Relaxed point defects in Lu2CoGa8 (P4/mmm)

Each is one defect in a periodic cell, named by the atoms that it adds and removes. Nearby atoms may have rearranged, and its site needn't be the most stable one. Unless it was free, the lattice is the bulk crystal's, which may come from another functional.

One interstitial H atom (Co2Ga16HLu4), relaxed in r2SCAN with the lattice free:
23
Lattice="-4.1157 -4.1158 0 -8.3234 0.0919 0 20.8086 -0.2297 -10.8562" pbc="T T T"
Co 12.519 -4.288 -10.855
H 19.668 -1.346 -10.855
Co 20.726 -0.288 -10.855
Ga 10.435 -4.265 -9.572
Ga 8.334 -2.164 -9.572
Ga 6.236 -4.136 -9.519
Ga 12.579 -2.247 -9.519
Ga 10.422 -2.177 -7.584
Lu 4.189 -4.203 -7.496
Lu 8.363 -4.236 -7.506
Ga 6.264 -2.128 -7.494
Ga 2.116 -4.162 -5.423
Ga 6.277 -4.208 -5.43
Ga 8.345 -2.16 -5.423
Ga 4.183 -2.114 -5.43
Lu 0.027 -4.157 -3.357
Ga 2.102 -2.082 -3.359
Lu -4.122 -4.098 -3.347
Ga -2.063 -2.039 -3.269
Ga -2.05 -4.127 -1.281
Ga -6.249 -3.998 -1.334
Ga 0.094 -2.109 -1.334
Ga -4.151 -2.026 -1.281
